Relaxed structures: P4mm BaTiO3(110) on I4/mmm Ba3In2O6(001)

3 cells of BaTiO3(110) on 4 of Ba3In2O6(001), with [001] along [010]; the film is strained by +3.8% and −0.6% in the plane and −0.7% along its normal. The learned potential PET-MAD placed the film on the substrate, for up to three pairs of terminations. DFT then relaxed up to 6 Å on each side of the interface, with the rest of the substrate held and the rest of the film rigid, and the same atoms of each slab alone.

The interface (57 Ba, 24 In, 135 O and 21 Ti atoms), relaxed in r2SCAN+rVV10:
237
Lattice="4.1927 0 0 0 16.7709 0 0 0 64.8" pbc="T T F"
O 2.092 2.101 6.758
O 2.092 6.294 6.758
O 2.092 10.487 6.758
O 2.092 14.679 6.758
Ba 0.002 4.19 7.079
Ba 0.002 8.383 7.079
Ba 0.002 12.575 7.079
Ba 0.002 16.768 7.079
In 2.096 2.098 8.817
In 2.096 6.29 8.817
In 2.096 10.483 8.817
In 2.096 14.676 8.817
O 2.096 0.001 9.217
O 4.192 2.096 9.214
O 2.096 4.193 9.217
O 4.192 6.288 9.214
O 2.096 8.386 9.217
O 4.192 10.481 9.214
O 2.096 12.579 9.217
O 4.192 14.674 9.214
Ba 4.192 -0.001 11.025
Ba 4.192 4.191 11.025
Ba 4.192 8.384 11.025
Ba 4.192 12.577 11.025
O 2.096 0 12.839
O 0 2.096 12.839
O 2.096 4.193 12.839
O 0 6.289 12.839
O 2.096 8.386 12.839
O 0 10.482 12.839
O 2.096 12.578 12.839
O 0 14.675 12.839
In 2.096 2.096 13.233
In 2.096 6.289 13.233
In 2.096 10.482 13.233
In 2.096 14.675 13.233
Ba 0 0 14.977
Ba 0 4.193 14.977
Ba 0 8.386 14.977
Ba 0 12.578 14.977
O 2.096 2.096 15.315
O 2.096 6.289 15.315
O 2.096 10.482 15.315
O 2.096 14.675 15.315
O 0 0 17.523
O 0 4.193 17.523
O 0 8.386 17.523
O 0 12.578 17.523
Ba 2.096 2.096 17.861
Ba 2.096 6.289 17.861
Ba 2.096 10.482 17.861
Ba 2.096 14.675 17.861
In 0 0 19.605
In 0 4.193 19.605
In 0 8.385 19.605
In 0 12.578 19.605
O 2.096 0 20
O 0 2.096 20
O 2.096 4.193 20
O 0 6.289 20
O 2.096 8.386 20
O 0 10.482 20
O 2.096 12.578 20
O 0 14.675 20
Ba 2.096 2.096 21.806
Ba 2.096 6.289 21.806
Ba 2.096 10.482 21.806
Ba 2.096 14.675 21.806
O 2.096 0 23.612
O 0 2.096 23.612
O 2.096 4.193 23.612
O 0 6.289 23.612
O 2.096 8.386 23.612
O 0 10.482 23.612
O 2.096 12.578 23.612
O 0 14.675 23.612
In 0 0 24.006
In 0 4.193 24.006
In 0 8.386 24.006
In 0 12.578 24.006
Ba 2.096 2.096 25.75
Ba 2.096 6.289 25.75
Ba 2.096 10.482 25.75
Ba 2.096 14.675 25.75
O 0 0 26.088
O 0 4.193 26.088
O 0 8.385 26.088
O 0 12.578 26.088
O 2.096 2.096 28.296
O 2.096 6.289 28.296
O 2.096 10.482 28.296
O 2.096 14.675 28.296
Ba 0 0 28.634
Ba 0 4.193 28.634
Ba 0 8.386 28.634
Ba 0 12.578 28.634
In 2.096 2.096 30.378
In 2.096 6.289 30.378
In 2.096 10.482 30.378
In 2.096 14.675 30.378
O 2.096 0 30.772
O 0 2.096 30.772
O 2.096 4.193 30.772
O 0 6.289 30.772
O 2.096 8.386 30.772
O 0 10.482 30.772
O 2.096 12.578 30.772
O 0 14.675 30.772
Ba 4.191 4.225 32.539
Ba 4.19 16.744 32.511
Ba 4.192 8.386 32.642
Ba 4.191 12.582 32.639
O 2.093 -0.001 34.187
O 4.189 2.079 34.244
O 2.095 4.183 34.237
O 4.191 6.306 34.436
O 4.189 10.475 34.454
O 2.094 12.633 34.537
O 4.187 14.681 34.47
In 2.093 2.091 34.568
O 2.096 8.371 34.649
In 2.091 14.763 34.843
In 2.094 6.19 34.901
In 2.093 10.526 34.972
Ba 4.189 0.186 36.372
Ba 4.191 3.966 36.468
Ba 4.19 8.276 36.504
O 2.085 1.995 36.608
Ba 4.189 12.749 36.604
O 2.075 15.128 36.893
O 2.093 5.878 36.964
O 2.086 10.679 37.05
O 4.118 13.928 38.891
O 4.141 3.17 38.95
O 4.128 8.633 38.973
Ba 2.139 15.486 39.563
Ba 2.119 10.131 39.675
Ba 2.126 4.622 39.775
O 1.959 1.698 40.167
Ti 0.164 1.955 40.267
O 1.975 7.327 40.281
O 1.979 12.856 40.321
Ti 0.159 7.517 40.369
Ti 0.155 13.015 40.415
O 4.093 0.226 41.318
O 4.104 5.8 41.338
O 4.091 11.339 41.343
O 0.006 3.098 41.662
O 4.184 8.678 41.721
O 4.159 14.302 41.655
Ti 0.162 15.884 42.846
Ba 2.181 1.821 42.922
O 1.968 4.631 42.888
Ti 0.173 4.657 42.898
Ti 0.173 10.25 42.92
O 1.962 10.225 42.929
O 1.954 15.82 42.894
Ba 2.178 7.425 42.981
Ba 2.174 13.041 43.009
O 4.163 0.467 44.249
O 4.151 3.254 44.343
O 4.174 6.047 44.258
O 4.165 11.635 44.266
O 4.15 8.837 44.364
O 4.152 14.413 44.351
Ti 0.153 1.867 45.708
O 1.98 1.868 45.708
Ba 2.169 4.663 45.708
Ti 0.153 7.458 45.708
O 1.98 7.459 45.708
Ba 2.169 10.253 45.708
Ti 0.153 13.048 45.708
O 1.98 13.049 45.708
Ba 2.169 15.843 45.708
O 4.16 0.47 47.102
O 4.161 3.265 47.105
O 4.16 6.06 47.102
O 4.161 8.855 47.105
O 4.16 11.65 47.102
O 4.161 14.445 47.105
Ba 2.169 1.867 48.5
Ti 0.153 4.663 48.5
O 1.98 4.663 48.5
Ba 2.169 7.458 48.5
Ti 0.153 10.253 48.5
O 1.98 10.254 48.5
Ba 2.169 13.048 48.5
Ti 0.153 15.843 48.5
O 1.98 15.844 48.5
O 4.161 0.47 49.897
O 4.16 3.265 49.895
O 4.161 6.06 49.897
O 4.16 8.855 49.895
O 4.161 11.65 49.897
O 4.16 14.445 49.895
Ti 0.153 1.867 51.292
O 1.98 1.868 51.292
Ba 2.169 4.663 51.291
Ti 0.153 7.458 51.292
O 1.98 7.459 51.292
Ba 2.169 10.253 51.291
Ti 0.153 13.048 51.292
O 1.98 13.049 51.292
Ba 2.169 15.843 51.291
O 4.16 0.47 52.687
O 4.161 3.265 52.689
O 4.16 6.06 52.687
O 4.161 8.855 52.689
O 4.16 11.65 52.687
O 4.161 14.445 52.689
Ba 2.18 1.868 54.054
Ti 0.165 4.712 54.105
O 1.972 4.671 54.11
Ba 2.18 7.458 54.054
Ti 0.165 10.302 54.105
O 1.972 10.261 54.11
Ba 2.18 13.048 54.054
Ti 0.165 15.893 54.105
O 1.972 15.852 54.11
O 4.178 3.169 55.352
O 4.178 8.759 55.352
O 4.178 14.35 55.352
O 4.115 0.284 55.605
O 4.115 5.875 55.605
O 4.115 11.465 55.605
O 1.986 1.736 56.819
Ti 0.147 2.02 56.75
O 1.986 7.327 56.819
Ti 0.147 7.61 56.75
O 1.986 12.917 56.819
Ti 0.147 13.201 56.75
Ba 2.158 4.584 57.064
Ba 2.158 10.174 57.064
Ba 2.158 15.764 57.064
O 4.156 3.2 58.033
O 4.156 8.79 58.033
O 4.156 14.38 58.033

The strained slab of P4mm BaTiO3(110) alone (21 Ba, 63 O and 21 Ti atoms), relaxed in r2SCAN+rVV10:
105
Lattice="4.1927 0 0 0 16.7709 0 0 0 33.6" pbc="T T F"
O 4.147 3.173 7.284
O 4.147 8.764 7.284
O 4.147 14.354 7.284
Ba 2.137 4.544 8.246
Ba 2.137 10.135 8.246
Ba 2.137 15.725 8.246
O 1.979 1.71 8.495
O 1.979 7.3 8.495
O 1.979 12.891 8.495
Ti 0.131 1.983 8.554
Ti 0.131 7.573 8.554
Ti 0.131 13.164 8.554
O 4.114 0.228 9.671
O 4.114 5.819 9.671
O 4.114 11.409 9.671
O 4.176 3.114 9.966
O 4.176 8.704 9.966
O 4.176 14.295 9.966
Ba 2.163 1.836 11.244
O 1.968 4.629 11.181
Ti 0.156 4.685 11.194
Ba 2.163 7.426 11.244
O 1.968 10.22 11.181
Ti 0.156 10.275 11.194
Ba 2.163 13.016 11.244
O 1.968 15.81 11.181
Ti 0.156 15.865 11.194
O 4.164 0.455 12.561
O 4.145 3.243 12.645
O 4.164 6.046 12.561
O 4.144 8.833 12.645
O 4.164 11.636 12.561
O 4.144 14.424 12.645
Ti 0.148 1.871 14.002
O 1.975 1.872 14.002
Ba 2.164 4.667 14.002
Ti 0.148 7.462 14.002
O 1.975 7.463 14.002
Ba 2.164 10.257 14.002
Ti 0.148 13.052 14.002
O 1.975 13.053 14.002
Ba 2.164 15.847 14.002
O 4.155 0.473 15.397
O 4.156 3.269 15.399
O 4.155 6.064 15.397
O 4.156 8.859 15.399
O 4.155 11.654 15.397
O 4.156 14.449 15.399
Ba 2.164 1.871 16.794
Ti 0.148 4.666 16.794
O 1.975 4.667 16.794
Ba 2.164 7.462 16.794
Ti 0.148 10.257 16.794
O 1.975 10.258 16.794
Ba 2.164 13.052 16.794
Ti 0.148 15.847 16.794
O 1.975 15.848 16.794
O 4.156 0.473 18.191
O 4.155 3.269 18.189
O 4.156 6.064 18.191
O 4.155 8.859 18.189
O 4.156 11.654 18.191
O 4.155 14.449 18.189
Ti 0.148 1.871 19.586
O 1.975 1.872 19.586
Ba 2.164 4.667 19.586
Ti 0.148 7.462 19.586
O 1.975 7.463 19.586
Ba 2.164 10.257 19.586
Ti 0.148 13.052 19.586
O 1.975 13.053 19.586
Ba 2.164 15.847 19.586
O 4.155 0.473 20.981
O 4.156 3.269 20.983
O 4.155 6.064 20.981
O 4.156 8.859 20.983
O 4.155 11.654 20.981
O 4.156 14.449 20.983
Ba 2.174 1.872 22.348
Ba 2.174 7.462 22.348
Ba 2.174 13.052 22.348
Ti 0.16 4.716 22.399
O 1.967 4.675 22.404
Ti 0.16 10.306 22.399
O 1.967 10.265 22.404
Ti 0.16 15.896 22.399
O 1.967 15.855 22.404
O 4.173 3.173 23.647
O 4.173 8.763 23.647
O 4.173 14.354 23.647
O 4.11 0.288 23.9
O 4.11 5.878 23.9
O 4.11 11.469 23.9
Ti 0.142 2.024 25.044
Ti 0.142 7.614 25.044
Ti 0.142 13.205 25.044
O 1.981 1.74 25.113
O 1.981 7.331 25.113
O 1.981 12.921 25.113
Ba 2.153 4.588 25.358
Ba 2.153 10.178 25.358
Ba 2.153 15.768 25.358
O 4.151 3.203 26.327
O 4.151 8.794 26.327
O 4.151 14.384 26.327
